Relaxed crystal structures

Cu2Ga2Se3S (C2), relaxed in HSE06:
{"group": "C2", "cell": {"a": 12.257, "b": 5.59, "c": 5.566, "beta": 116.61}, "sites": [["Cu", "4c", 0.1181, 0, 0.853], ["Ga", "4c", 0.1233, 0.4814, 0.3787], ["Se", "2a", 0, 0.7349, 0], ["Se", "4c", 0.2502, 0.7354, 0.752], ["S", "2b", 0, 0.2472, 0.5]]}

Cu2Al2Se3S (C2), relaxed in HSE06:
{"group": "C2", "cell": {"a": 12.192, "b": 5.569, "c": 5.555, "beta": 116.68}, "sites": [["Cu", "4c", 0.1184, 0, 0.8534], ["Al", "4c", 0.1226, 0.4802, 0.3787], ["Se", "2a", 0, 0.7293, 0], ["Se", "4c", 0.2502, 0.7346, 0.746], ["S", "2b", 0, 0.2527, 0.5]]}

Cu2In2Se3S (C2), relaxed in HSE06:
{"group": "C2", "cell": {"a": 12.911, "b": 5.759, "c": 5.76, "beta": 116.33}, "sites": [["Cu", "4c", 0.1181, 0, 0.852], ["In", "4c", 0.1239, 0.4819, 0.3779], ["Se", "2a", 0, 0.7606, 0], ["Se", "4c", 0.25, 0.7363, 0.7766], ["S", "2b", 0, 0.2234, 0.5]]}

Cu2In2Se3S (C2), relaxed in r2SCANh:
{"group": "C2", "cell": {"a": 12.861, "b": 5.726, "c": 5.726, "beta": 116.38}, "sites": [["Cu", "4c", 0.1179, 0, 0.8515], ["In", "4c", 0.1239, 0.481, 0.3769], ["Se", "2a", 0, 0.7643, 0], ["Se", "4c", 0.2496, 0.7358, 0.7794], ["S", "2b", 0, 0.2196, 0.5]]}

Cu2Al2Te3S (C2), relaxed in HSE06:
{"group": "C2", "cell": {"a": 12.91, "b": 5.896, "c": 5.885, "beta": 116.14}, "sites": [["Cu", "4c", 0.1142, 0, 0.8383], ["Al", "4c", 0.1179, 0.4541, 0.3865], ["Te", "2a", 0, 0.7215, 0], ["Te", "4c", 0.2495, 0.7208, 0.7565], ["S", "2b", 0, 0.2358, 0.5]]}
